Relaxed point defects in In8Ga6O21 (P63/m)

Each is one defect in a periodic cell, named by the atoms that it adds and removes. Nearby atoms may have rearranged, and its site needn't be the most stable one. Unless it was free, the lattice is the bulk crystal's, which may come from another functional.

O in place of one In atom (Ga12In15O43, charge -5), loosely relaxed in r2SCAN:
70
Lattice="-4.4236 -7.6619 0 -8.8472 0 0 0 0 -12.1405" pbc="T T T"
In -7.535 -6.672 -12.137
In -10.815 -5.578 -12.054
O -4.484 -2.576 -11.332
O -3.842 -5.91 -11.163
O -9.444 -7.076 -11.112
O -6.986 -4.803 -11.097
O -10.066 -3.688 -11.128
O -2.12 -0.5 -11.057
O -7.435 -1.69 -11.037
O -3.139 -4.058 -9.502
Ga -3.735 -5.774 -9.239
In -4.429 -2.623 -9.201
Ga -7.668 -1.499 -9.188
Ga -1.788 -0.271 -9.195
O -13.214 -7.635 -9.107
Ga -9.405 -7.092 -9.108
O -7.596 -6.63 -9.069
Ga -7.146 -4.804 -9.11
Ga -10.236 -3.722 -9.129
O -8.321 -3.331 -9.056
O -10.526 -5.724 -9.048
O -5.794 -1.094 -9.014
O -5.372 -4.638 -8.876
O -2.257 -1.959 -8.756
O -3.748 -5.899 -7.167
O -7.637 -1.511 -7.151
O -10.116 -3.742 -7.117
O -4.471 -2.575 -7.086
O -9.433 -7.049 -7.045
O -7.123 -4.802 -7.039
O -1.864 -0.196 -7.042
In -5.095 -4.447 -6.274
In -2.508 -2.184 -6.29
In -10.771 -5.535 -6.141
In -8.264 -3.301 -6.066
In -5.72 -1.152 -6.078
In -8.843 -0.01 -6.107
In -7.595 -6.611 -5.945
O -8.936 -5.146 -5.068
O -3.194 -4.025 -5.124
O -6.324 -2.982 -5.087
O -9.528 -1.83 -5.056
O -3.787 -0.858 -5.064
O -11.407 -7.378 -5.025
O -5.61 -6.16 -5.011
O -7.524 -6.73 -3.291
O -10.94 -5.529 -3.195
O -8.169 -3.21 -3.226
O -5.683 -1.154 -3.175
Ga -5.668 -6.226 -3.062
O -5.062 -4.371 -3.116
Ga -3.215 -4.037 -3.143
Ga -6.307 -2.945 -3.107
O -2.543 -2.267 -3.149
Ga -9.508 -1.847 -3.056
Ga -3.784 -0.834 -3.107
O -8.872 -0.047 -3.068
Ga -11.423 -7.364 -3.037
In -8.898 -5.163 -2.987
O -11.112 -7.281 -1.203
O -5.926 -6.047 -1.23
O -6.369 -2.977 -1.172
O -9.548 -2.114 -1.208
O -3.769 -0.774 -1.196
O -3.154 -4.079 -1.15
O -8.878 -5.196 -0.952
In -5.05 -4.512 -0.076
In -2.489 -2.239 -0.088
In -5.767 -1.131 -0.106
In -8.226 -3.283 -0.006

O in place of one In atom (Ga12In15O43, charge +2, atomic moments summing to 0.9 μB), loosely relaxed in r2SCAN:
70
Lattice="-4.4236 -7.6619 0 -8.8472 0 0 0 0 -12.1405" pbc="T T T"
In -13.242 -7.649 -12.105
In -7.56 -6.585 -12.073
In -10.746 -5.459 -12.069
In -8.147 -3.277 -12.064
O -9.482 -7 -11.055
O -3.798 -5.81 -11.061
O -6.864 -4.724 -11.061
O -10.115 -3.597 -11.069
O -7.506 -1.448 -11.057
O -1.891 -0.404 -11.071
O -4.159 -2.51 -10.988
O -3.992 -2.491 -9.595
O -2.658 -2.21 -9.166
Ga -9.486 -6.867 -9.093
O -7.623 -6.519 -9.137
Ga -3.795 -5.873 -9.08
O -10.762 -5.469 -9.133
Ga -6.936 -4.719 -9.095
Ga -10.109 -3.709 -9.13
O -8.235 -3.296 -9.127
Ga -7.698 -1.471 -9.101
Ga -1.935 -0.262 -9.129
O -0.054 -0.012 -9.128
O -5.902 -0.896 -9.015
O -5.094 -4.554 -8.901
O -10.15 -3.604 -7.197
O -1.923 -0.41 -7.192
O -9.492 -6.958 -7.136
O -3.762 -5.894 -7.11
O -6.982 -4.76 -7.126
O -7.589 -1.466 -7.137
O -4.446 -2.544 -7.007
In -7.59 -6.6 -6.102
In -10.764 -5.471 -6.09
In -5.075 -4.437 -6.104
In -8.207 -3.28 -6.118
In -8.854 -0.017 -6.074
In -2.498 -2.194 -6.043
In -5.727 -1.068 -6.015
O -8.865 -5.1 -5.126
O -11.38 -7.303 -5.001
O -5.698 -6.23 -5.039
O -3.183 -3.998 -5.03
O -6.287 -2.928 -5.027
O -9.47 -1.84 -5.026
O -3.789 -0.765 -5.017
Ga -3.201 -4.013 -3.05
Ga -9.431 -1.793 -3.055
O -8.836 -0.001 -3.052
Ga -11.395 -7.305 -3.035
O -7.484 -6.694 -3.047
Ga -5.654 -6.231 -3.048
O -10.883 -5.485 -3.042
In -8.835 -5.107 -3.016
O -5.075 -4.392 -3.014
O -8.112 -3.148 -3.018
Ga -6.257 -2.886 -3.044
O -2.477 -2.218 -2.984
O -5.656 -1.074 -3.004
Ga -3.753 -0.777 -3.039
O -11.381 -7.256 -1.054
O -5.687 -6.249 -1.057
O -9.354 -1.81 -1.059
O -3.166 -3.998 -1.041
O -6.216 -2.904 -0.998
O -3.775 -0.755 -1.041
O -8.828 -5.108 -0.907
In -2.392 -2.174 -0.188
In -5.042 -4.449 -0.071
In -5.694 -1.034 -0.101

O in place of one In atom (Ga12In15O43, charge -2, atomic moments summing to 0.9 μB), loosely relaxed in r2SCAN:
70
Lattice="-4.4236 -7.6619 0 -8.8472 0 0 0 0 -12.1405" pbc="T T T"
In -4.431 -7.66 -12.121
In -7.575 -6.578 -12.027
In -10.768 -5.494 -12.023
In -8.218 -3.265 -12.015
O -4.452 -2.561 -11.42
O -9.508 -6.999 -11.078
O -3.825 -5.827 -11.085
O -6.902 -4.741 -11.074
O -7.582 -1.438 -11.084
O -1.899 -0.38 -11.059
O -10.15 -3.616 -11.044
O -3.483 -2.368 -9.298
O -7.64 -6.548 -9.18
O -10.729 -5.475 -9.18
O -8.184 -3.302 -9.186
O -4.419 -7.651 -9.129
Ga -9.513 -6.976 -9.081
Ga -3.771 -5.847 -9.096
Ga -6.935 -4.75 -9.079
Ga -10.018 -3.745 -9.052
Ga -7.615 -1.452 -9.095
Ga -1.854 -0.181 -9.075
O -2.154 -2.084 -8.999
O -5.148 -4.698 -8.815
O -5.916 -0.903 -8.817
O -9.414 -6.843 -7.097
O -3.656 -5.935 -7.106
O -7.084 -4.734 -7.097
O -10.115 -3.683 -7.114
O -7.757 -1.536 -7.107
O -1.905 -0.284 -7.122
O -4.346 -2.543 -7.031
In -5.048 -4.381 -6.378
In -5.702 -1.114 -6.374
In -2.56 -2.193 -6.052
In -7.569 -6.556 -5.996
In -10.741 -5.505 -5.99
In -8.236 -3.274 -5.976
In -8.848 -0.004 -6.047
O -6.299 -2.924 -5.052
O -11.341 -7.427 -5.031
O -5.615 -6.131 -5.047
O -8.863 -5.096 -5.027
O -3.16 -4.046 -4.998
O -9.579 -1.79 -4.988
O -3.806 -0.703 -4.997
Ga -11.385 -7.379 -3.068
O -7.446 -6.633 -3.117
Ga -5.628 -6.184 -3.068
O -10.878 -5.571 -3.111
Ga -3.194 -4.054 -3.073
O -8.21 -3.122 -3.134
Ga -6.314 -2.889 -3.118
Ga -3.764 -0.736 -3.074
O -0.003 -0.001 -3.056
In -8.852 -5.103 -2.951
O -5.076 -4.359 -2.966
O -2.552 -2.224 -2.993
Ga -9.527 -1.782 -3.017
O -5.651 -1.108 -2.954
O -11.395 -7.312 -1.072
O -5.68 -6.218 -1.069
O -3.071 -4.105 -1.115
O -6.457 -2.957 -1.128
O -9.499 -1.82 -1.053
O -3.746 -0.614 -1.117
O -8.858 -5.104 -0.888
In -5.063 -4.37 -0.108
In -2.559 -2.198 -0.088
In -5.694 -1.114 -0.113

O in place of one In atom (Ga12In15O43, charge -4, atomic moments summing to 0.9 μB), loosely relaxed in r2SCAN:
70
Lattice="-4.4236 -7.6619 0 -8.8472 0 0 0 0 -12.1405" pbc="T T T"
In -7.517 -6.645 -12.1
In -10.756 -5.526 -12.1
O -4.511 -2.514 -11.35
O -9.462 -7.01 -11.092
O -3.796 -5.783 -11.085
O -6.934 -4.777 -11.075
O -10.012 -3.686 -11.136
O -7.431 -1.654 -11.038
O -2.119 -0.499 -11.04
O -3.188 -4.134 -9.829
Ga -10.224 -3.765 -9.178
In -4.454 -2.665 -9.237
Ga -7.659 -1.51 -9.189
Ga -1.827 -0.335 -9.173
O -13.241 -7.653 -9.127
Ga -9.423 -7.073 -9.094
O -7.602 -6.634 -9.084
Ga -3.745 -5.814 -9.101
Ga -7.119 -4.813 -9.09
O -8.307 -3.346 -9.059
O -10.574 -5.701 -8.995
O -5.787 -1.092 -9.005
O -2.332 -2.085 -8.861
O -5.337 -4.648 -8.814
O -7.648 -1.52 -7.154
O -9.431 -7.049 -7.053
O -3.743 -5.911 -7.137
O -10.155 -3.755 -7.135
O -4.455 -2.608 -7.111
O -1.873 -0.285 -7.097
O -7.127 -4.819 -7.045
In -5.108 -4.45 -6.244
In -2.531 -2.226 -6.241
In -10.763 -5.544 -6.086
In -8.275 -3.317 -6.074
In -5.718 -1.161 -6.125
In -8.853 -0.041 -6.089
In -7.59 -6.637 -5.96
O -8.917 -5.155 -5.071
O -3.208 -4.041 -5.108
O -6.317 -2.972 -5.095
O -9.542 -1.848 -5.054
O -3.801 -0.859 -5.058
O -11.402 -7.389 -5.026
O -5.621 -6.194 -5.028
O -7.502 -6.733 -3.275
O -10.923 -5.517 -3.185
O -8.164 -3.2 -3.232
O -5.066 -4.375 -3.105
Ga -3.216 -4.038 -3.138
Ga -6.307 -2.927 -3.125
O -2.56 -2.269 -3.125
Ga -9.511 -1.851 -3.051
O -5.682 -1.138 -3.129
Ga -3.786 -0.824 -3.095
O -8.868 -0.047 -3.064
Ga -11.416 -7.354 -3.029
Ga -5.662 -6.237 -3.04
In -8.866 -5.158 -2.989
O -11.152 -7.234 -1.183
O -5.889 -6.048 -1.198
O -6.373 -2.943 -1.186
O -9.554 -2.119 -1.21
O -3.76 -0.735 -1.182
O -3.161 -4.076 -1.121
O -8.828 -5.175 -0.956
In -5.08 -4.426 -0.131
In -2.489 -2.209 -0.093
In -5.767 -1.072 -0.114
In -8.199 -3.249 -0.006

Ga in place of one O atom (Ga13In16O41, charge +1), loosely relaxed in r2SCAN:
70
Lattice="-4.4236 -7.6619 0 -8.8472 0 0 0 0 -12.1405" pbc="T T T"
In -2.52 -2.182 -12.074
In -5.039 -4.39 -12.024
O -9.473 -6.895 -11.395
O -4.454 -2.518 -11.161
O -3.664 -5.896 -11.131
O -6.993 -4.745 -11.099
O -10.107 -3.661 -11.128
O -7.528 -1.464 -11.072
O -1.973 -0.275 -11.126
Ga -9.617 -6.639 -9.606
Ga -7.958 -1.508 -9.263
O -4.592 -7.648 -9.204
O -5.078 -4.597 -9.236
O -2.474 -2.117 -9.177
O -7.772 -6.509 -9.074
Ga -3.765 -5.919 -9.146
O -10.798 -5.292 -9.068
Ga -6.97 -4.768 -9.148
Ga -10.162 -3.564 -9.142
O -8.281 -3.321 -9.08
Ga -2.052 -0.281 -9.143
In -4.541 -2.587 -8.997
Ga -5.875 -0.635 -8.197
O -7.482 -1.339 -7.338
O -3.764 -5.895 -7.158
O -6.881 -4.727 -7.187
O -1.903 -0.361 -7.173
O -10.108 -3.616 -7.135
O -9.539 -7.23 -6.848
O -4.366 -2.58 -6.757
In -7.535 -6.585 -6.186
In -10.738 -5.511 -6.172
In -8.177 -3.286 -6.231
In -4.424 -7.655 -6.09
In -5.014 -4.424 -5.944
In -2.432 -2.218 -5.944
In -5.535 -1.163 -5.437
O -8.825 -5.156 -5.213
O -9.351 -1.82 -5.083
O -11.429 -7.326 -4.957
O -5.687 -6.218 -5.024
O -3.037 -4.139 -4.957
O -6.435 -3.009 -4.983
O -3.55 -0.653 -4.882
O -5.606 -1.137 -3.155
In -8.841 -5.107 -3.141
O -5.052 -4.364 -3.14
O -2.434 -2.266 -3.104
Ga -11.439 -7.351 -3.03
Ga -5.624 -6.185 -3.047
Ga -3.167 -4.042 -3.022
O -8.186 -3.142 -3.001
Ga -6.319 -2.951 -2.988
Ga -9.458 -1.794 -3.023
Ga -3.631 -0.771 -2.979
O -0.043 -0.009 -3.043
O -7.437 -6.629 -2.875
O -10.868 -5.557 -2.864
O -11.405 -7.443 -1.116
O -5.573 -6.127 -1.063
O -8.826 -5.051 -1.055
O -3.22 -3.951 -1.081
O -6.315 -2.959 -1.07
O -3.753 -0.79 -1.102
O -9.492 -1.784 -1.026
In -10.781 -5.458 -0.266
In -7.526 -6.538 -0.21
In -5.662 -1.136 -0.132
In -4.434 -7.651 0
In -8.224 -3.279 -0.035

Ga in place of one O atom (Ga13In16O41, charge +3), loosely relaxed in r2SCAN:
70
Lattice="-4.4236 -7.6619 0 -8.8472 0 0 0 0 -12.1405" pbc="T T T"
O -3.795 -5.867 -11.163
O -10.068 -3.609 -11.176
O -9.475 -6.977 -11.106
O -6.933 -4.723 -11.08
O -7.565 -1.497 -11.134
O -1.935 -0.37 -11.077
Ga -4.568 -2.36 -10.212
O -4.942 -4.212 -9.356
Ga -3.765 -6.004 -9.292
Ga -9.973 -3.7 -9.314
O -2.723 -2.252 -9.332
Ga -9.464 -6.968 -9.159
O -10.747 -5.472 -9.235
Ga -7.533 -1.478 -9.169
O -5.613 -1.188 -9.162
O -8.875 -0.07 -9.158
Ga -6.87 -4.726 -9.133
Ga -1.95 -0.404 -9.118
O -7.566 -6.543 -9.031
O -8.175 -3.295 -9.008
In -3.497 -3.65 -7.926
O -3.81 -5.693 -7.297
O -10.301 -3.612 -7.3
O -9.552 -6.94 -7.215
O -6.784 -4.677 -7.177
O -7.569 -1.377 -7.205
O -1.932 -0.488 -7.164
O -4.447 -2.529 -6.61
In -7.584 -6.545 -6.322
In -8.236 -3.231 -6.319
In -4.457 -7.645 -6.164
In -10.726 -5.503 -6.082
In -5.755 -1.024 -6.019
In -5.206 -4.348 -5.593
In -2.555 -2.047 -5.599
O -8.811 -5.03 -5.247
O -11.452 -7.246 -5.051
O -5.74 -6.298 -5.052
O -3.097 -4.097 -4.994
O -9.404 -1.84 -5.039
O -3.883 -0.498 -4.966
O -6.525 -2.815 -4.949
O -5.108 -4.367 -3.2
O -2.559 -2.17 -3.2
O -4.44 -7.655 -3.07
Ga -11.441 -7.279 -3.073
In -8.838 -5.083 -3.135
Ga -9.474 -1.771 -3.06
Ga -5.679 -6.247 -3.037
O -10.871 -5.487 -2.997
Ga -3.197 -4.019 -3.02
Ga -6.352 -2.833 -3.033
O -5.713 -1.029 -2.986
Ga -3.819 -0.681 -3.029
O -7.492 -6.63 -2.937
O -8.199 -3.134 -2.831
O -11.443 -7.265 -1.095
O -5.669 -6.198 -1.076
O -3.208 -3.955 -1.063
O -6.226 -2.933 -1.08
O -9.541 -1.768 -1.1
O -3.791 -0.764 -1.076
O -8.853 -5.132 -0.991
In -8.19 -3.267 -0.154
In -5.744 -1.019 -0.219
In -5.079 -4.437 -0.062
In -2.497 -2.161 -0.076
In -7.582 -6.567 -0.015
In -10.74 -5.475 -0.043
In -0.027 -0.025 -0.016

Ga in place of one O atom (Ga13In16O41, charge +5), loosely relaxed in r2SCAN:
70
Lattice="-4.4236 -7.6619 0 -8.8472 0 0 0 0 -12.1405" pbc="T T T"
In -10.843 -5.365 -12.109
In -5.147 -4.475 -12.086
In -2.416 -2.113 -12.11
O -7.043 -4.861 -11.106
O -10.053 -3.536 -11.053
O -1.814 -0.305 -11.117
O -3.843 -5.842 -11.021
O -7.051 -1.73 -10.962
O -4.804 -0.035 -10.955
Ga -5.109 -1.783 -10.143
O -5.22 -3.678 -9.789
O -3.185 -1.934 -9.678
O -10.53 -5.685 -9.564
Ga -12.353 -6.299 -9.253
Ga -9.861 -3.924 -9.257
O -8.868 -0.232 -9.25
Ga -6.815 -4.695 -9.167
Ga -1.988 -0.414 -9.165
Ga -9.309 -6.988 -9.034
O -7.484 -6.506 -9.032
Ga -7.623 -1.581 -9.008
O -8.146 -3.384 -8.95
O -5.847 -0.951 -8.682
In -3.691 -3.515 -8.352
O -3.769 -5.557 -7.577
O -10.526 -3.606 -7.537
O -6.686 -4.667 -7.177
O -1.929 -0.494 -7.196
O -9.457 -6.777 -7.138
O -7.709 -1.451 -7.071
O -4.435 -2.553 -6.765
In -7.524 -6.516 -6.255
In -5.727 -0.989 -6.168
In -10.762 -5.413 -6.144
In -8.132 -3.267 -6.138
In -0.09 -0.087 -6.009
In -2.579 -2.105 -5.757
In -5.118 -4.312 -5.656
O -8.834 -5.006 -5.212
O -11.441 -7.21 -5.121
O -5.689 -6.261 -5.05
O -3.088 -4.078 -5.004
O -9.476 -1.929 -4.995
O -3.869 -0.572 -4.989
O -6.403 -2.758 -4.932
Ga -11.471 -7.235 -3.164
O -5.073 -4.362 -3.181
In -8.88 -5.115 -3.073
O -2.524 -2.211 -3.097
Ga -3.76 -0.707 -3.081
O -0.019 -0.03 -3.084
O -7.489 -6.629 -2.954
Ga -5.663 -6.227 -3.014
Ga -3.217 -3.981 -2.965
Ga -6.33 -2.864 -3.04
Ga -9.465 -1.832 -3.01
O -10.925 -5.457 -2.94
O -5.737 -0.977 -2.889
O -8.172 -3.19 -2.842
O -5.66 -6.192 -1.081
O -6.198 -2.982 -1.064
O -3.712 -0.827 -1.104
O -11.499 -7.135 -1.024
O -9.389 -1.812 -0.999
O -8.954 -5.223 -0.873
O -3.283 -3.87 -0.886
In -5.759 -0.976 -0.593
In -4.439 -7.634 -0.033
In -7.593 -6.651 -0.03
In -8.134 -3.316 -0.048

Ga in place of one O atom (Ga13In16O41, charge -1), loosely relaxed in r2SCAN:
70
Lattice="-4.4236 -7.6619 0 -8.8472 0 0 0 0 -12.1405" pbc="T T T"
In -7.542 -6.511 -12.045
In -10.748 -5.42 -12.043
In -8.241 -3.216 -12.027
O -7.535 -1.466 -11.053
O -9.486 -6.855 -11.049
O -10.187 -3.552 -11.021
O -1.803 -0.233 -11.041
O -3.66 -5.994 -10.905
O -7.085 -4.736 -10.892
Ga -5.036 -4.484 -10.643
In -4.332 -2.392 -9.371
Ga -9.54 -6.874 -9.074
Ga -10.118 -3.574 -9.054
O -8.24 -3.304 -9.056
Ga -7.58 -1.537 -9.068
Ga -1.798 -0.213 -9.061
O -7.696 -6.669 -9.046
O -10.709 -5.392 -9.047
O -5.342 -5.26 -8.95
O -5.826 -0.914 -8.971
O -8.772 -0.133 -8.986
Ga -3.635 -6.078 -8.932
Ga -7.185 -4.876 -8.919
O -2.291 -2.01 -8.929
O -4.432 -2.579 -7.188
O -9.471 -6.872 -7.079
O -10.104 -3.645 -7.09
O -7.597 -1.514 -7.075
O -1.858 -0.202 -7.078
O -3.68 -5.864 -7.046
O -7.03 -4.701 -7.03
In -5.041 -4.359 -6.181
In -2.524 -2.132 -6.212
In -5.675 -1.08 -6.169
In -13.24 -7.661 -6.034
In -7.573 -6.547 -5.979
In -10.722 -5.461 -5.994
In -8.247 -3.228 -5.971
O -8.853 -5.073 -5.056
O -3.173 -3.935 -5.07
O -3.802 -0.757 -5.078
O -11.352 -7.357 -5.012
O -5.576 -6.1 -5.025
O -6.254 -2.902 -5.048
O -9.568 -1.75 -5.025
O -7.456 -6.603 -3.265
O -10.87 -5.501 -3.176
Ga -3.086 -3.941 -3.176
O -8.231 -3.09 -3.221
Ga -6.367 -2.754 -3.164
O -13.236 -7.65 -3.063
Ga -5.629 -6.214 -3.119
O -2.529 -2.128 -3.063
O -5.63 -1.016 -3.058
Ga -3.754 -0.687 -3.112
Ga -11.37 -7.304 -3.041
In -8.837 -5.071 -2.968
O -5.032 -4.28 -2.987
Ga -9.52 -1.742 -3.03
O -5.7 -6.246 -1.172
O -2.868 -3.958 -1.212
O -6.546 -2.741 -1.228
O -3.726 -0.505 -1.178
O -11.343 -7.242 -1.057
O -9.502 -1.778 -1.047
O -8.807 -5.036 -0.91
In -5.008 -4.195 -0.854
In -13.22 -7.641 -0.017
In -2.584 -2.068 -0.042
In -5.589 -1.058 -0.019

Ga in place of one O atom (Ga13In16O41, charge -3), loosely relaxed in r2SCAN:
70
Lattice="-4.4236 -7.6619 0 -8.8472 0 0 0 0 -12.1405" pbc="T T T"
In -13.266 -7.656 -12.11
In -7.633 -6.628 -11.943
In -10.75 -5.425 -11.945
In -8.155 -3.3 -11.94
Ga -4.356 -2.575 -11.323
O -9.551 -6.911 -10.986
O -3.733 -5.964 -11.003
O -6.975 -4.83 -10.988
O -10.027 -3.633 -10.981
O -7.701 -1.435 -11.003
O -1.79 -0.232 -10.992
O -7.647 -6.618 -9.069
Ga -3.758 -5.882 -9.078
O -10.747 -5.402 -9.07
O -8.144 -3.31 -9.069
Ga -7.643 -1.462 -9.071
Ga -1.863 -0.307 -9.075
Ga -9.539 -6.879 -9.024
Ga -6.979 -4.827 -9.035
Ga -10.032 -3.629 -9.034
In -4.424 -2.548 -9.015
O -13.265 -7.659 -8.912
O -5.134 -4.653 -8.784
O -2.243 -2.107 -8.768
O -5.89 -0.903 -8.768
O -3.652 -5.862 -7.067
O -7.04 -4.757 -7.051
O -7.69 -1.569 -7.065
O -1.933 -0.217 -7.064
O -9.449 -6.861 -7.041
O -10.068 -3.723 -7.047
O -4.424 -2.556 -7.009
In -5.055 -4.416 -6.202
In -2.494 -2.165 -6.204
In -5.725 -1.085 -6.186
In -4.424 -7.66 -6.138
In -7.576 -6.554 -5.922
In -10.741 -5.49 -5.914
In -8.234 -3.288 -5.929
O -11.403 -7.459 -5.053
O -5.538 -6.13 -5.042
O -8.848 -5.109 -5.02
O -3.184 -3.923 -5.024
O -6.247 -2.954 -5.039
O -9.608 -1.738 -5.041
O -3.84 -0.791 -5.041
O -7.423 -6.6 -3.368
O -10.856 -5.606 -3.384
O -8.27 -3.146 -3.349
O -4.427 -7.661 -3.11
Ga -11.412 -7.367 -3.092
Ga -5.619 -6.201 -3.093
Ga -3.142 -4.044 -3.122
Ga -6.362 -2.918 -3.125
Ga -9.51 -1.766 -3.097
Ga -3.789 -0.693 -3.13
O -5.705 -1.124 -3.007
In -8.86 -5.125 -2.912
O -5.037 -4.369 -2.927
O -2.547 -2.151 -2.925
O -2.774 -4.224 -1.299
O -6.652 -3.022 -1.268
O -3.892 -0.289 -1.304
O -11.455 -7.213 -1.139
O -5.746 -6.332 -1.141
O -9.324 -1.789 -1.143
O -8.829 -5.096 -0.877
In -2.345 -2.194 -0.385
In -5.143 -4.521 -0.336
In -5.786 -0.994 -0.322

Ga in place of one O atom (Ga13In16O41, charge +2, atomic moments summing to 0.8 μB), loosely relaxed in r2SCAN:
70
Lattice="-4.4236 -7.6619 0 -8.8472 0 0 0 0 -12.1405" pbc="T T T"
In -5.045 -4.407 -12.134
In -0.006 0 -12.13
O -9.475 -6.951 -11.318
O -4.439 -2.538 -11.242
O -3.7 -5.889 -11.111
O -6.969 -4.745 -11.1
O -10.121 -3.683 -11.106
O -7.493 -1.463 -11.051
O -1.952 -0.308 -11.108
Ga -9.513 -6.783 -9.511
O -5.082 -4.632 -9.183
In -4.417 -2.693 -9.184
O -2.415 -2.159 -9.158
Ga -7.897 -1.545 -9.241
O -0.106 -0.025 -9.163
O -7.701 -6.538 -9.056
Ga -3.757 -5.948 -9.143
O -10.739 -5.443 -9.059
Ga -6.967 -4.779 -9.147
Ga -10.136 -3.658 -9.14
O -8.272 -3.349 -9.089
Ga -1.987 -0.316 -9.143
Ga -5.691 -0.842 -7.995
O -7.407 -1.37 -7.347
O -3.782 -5.865 -7.159
O -6.913 -4.702 -7.176
O -10.138 -3.629 -7.156
O -1.912 -0.343 -7.172
O -4.537 -2.34 -6.951
O -9.556 -7.175 -6.812
In -7.547 -6.559 -6.152
In -8.203 -3.269 -6.191
In -4.441 -7.625 -6.09
In -10.781 -5.47 -6.133
In -2.481 -2.17 -6.054
In -5.062 -4.359 -6.04
In -5.582 -1.079 -5.312
O -8.854 -5.121 -5.194
O -3.166 -3.995 -5.053
O -9.383 -1.802 -5.118
O -5.693 -6.174 -5.037
O -6.399 -2.974 -4.986
O -11.48 -7.279 -4.944
O -3.563 -0.683 -4.882
Ga -5.643 -6.18 -3.065
In -8.867 -5.101 -3.111
O -5.065 -4.36 -3.094
Ga -3.196 -4.002 -3.051
O -2.429 -2.255 -3.069
O -5.632 -1.096 -3.111
Ga -11.48 -7.296 -3.004
O -10.908 -5.501 -2.994
O -8.19 -3.143 -3.035
Ga -6.329 -2.945 -2.99
Ga -9.455 -1.794 -3.041
Ga -3.617 -0.755 -2.97
O -0.063 -0.007 -3.044
O -7.455 -6.617 -2.916
O -11.403 -7.375 -1.104
O -5.602 -6.169 -1.072
O -3.191 -3.978 -1.092
O -6.338 -2.947 -1.079
O -3.749 -0.774 -1.098
O -8.85 -5.08 -1.021
O -9.452 -1.799 -1.026
In -7.53 -6.553 -0.162
In -10.78 -5.456 -0.163
In -5.676 -1.125 -0.168
In -8.221 -3.288 -0.007
In -2.486 -2.193 0

Ga in place of one O atom (Ga13In16O41, charge +4, atomic moments summing to 0.7 μB), loosely relaxed in r2SCAN:
70
Lattice="-4.4236 -7.6619 0 -8.8472 0 0 0 0 -12.1405" pbc="T T T"
In -5.134 -4.453 -12.062
In -8.844 -0.048 -12.113
O -7.042 -4.808 -11.097
O -10.133 -3.559 -11.122
O -7.488 -1.54 -11.135
O -1.852 -0.371 -11.093
O -9.153 -7.581 -10.951
O -3.819 -5.851 -11.046
Ga -4.662 -1.858 -10.188
O -5.166 -3.757 -9.685
O -10.547 -5.629 -9.488
O -2.923 -2.047 -9.398
Ga -12.352 -6.249 -9.258
Ga -9.961 -3.785 -9.284
Ga -6.844 -4.677 -9.16
O -8.85 -0.179 -9.164
Ga -9.332 -6.987 -9.057
Ga -7.563 -1.559 -9.14
Ga -1.925 -0.386 -9.118
O -7.478 -6.506 -8.993
O -8.19 -3.338 -9.007
O -5.755 -1.065 -8.918
In -3.73 -3.608 -8.177
O -3.761 -5.64 -7.503
O -10.483 -3.634 -7.452
O -9.491 -6.864 -7.153
O -6.714 -4.639 -7.174
O -7.63 -1.421 -7.139
O -1.912 -0.469 -7.148
O -4.453 -2.544 -6.67
In -7.535 -6.514 -6.27
In -8.172 -3.244 -6.229
In -10.745 -5.441 -6.122
In -5.748 -0.998 -6.093
In -0.055 -0.044 -6.077
In -2.573 -2.087 -5.715
In -5.172 -4.309 -5.571
O -8.824 -5.004 -5.24
O -11.446 -7.213 -5.087
O -5.692 -6.27 -5.051
O -3.102 -4.092 -5
O -9.448 -1.901 -5.03
O -3.878 -0.541 -4.976
O -6.474 -2.763 -4.918
O -5.099 -4.363 -3.186
O -2.548 -2.202 -3.154
Ga -11.46 -7.256 -3.103
In -8.866 -5.113 -3.097
Ga -9.475 -1.816 -3.054
Ga -3.787 -0.693 -3.072
O -0.015 -0.019 -3.088
O -7.476 -6.617 -2.973
Ga -5.656 -6.235 -2.988
O -10.904 -5.468 -2.966
Ga -3.219 -3.997 -2.995
Ga -6.356 -2.852 -3.018
O -8.196 -3.184 -2.853
O -5.741 -1.006 -2.892
O -6.239 -2.998 -1.056
O -9.477 -1.807 -1.093
O -3.752 -0.777 -1.132
O -11.468 -7.176 -1.044
O -5.638 -6.207 -1.045
O -3.289 -3.921 -0.988
O -8.935 -5.212 -0.901
In -5.77 -1.029 -0.447
In -8.202 -3.307 -0.089
In -2.46 -2.127 -0.106
In -7.563 -6.629 -0.014
In -10.842 -5.389 -0.029
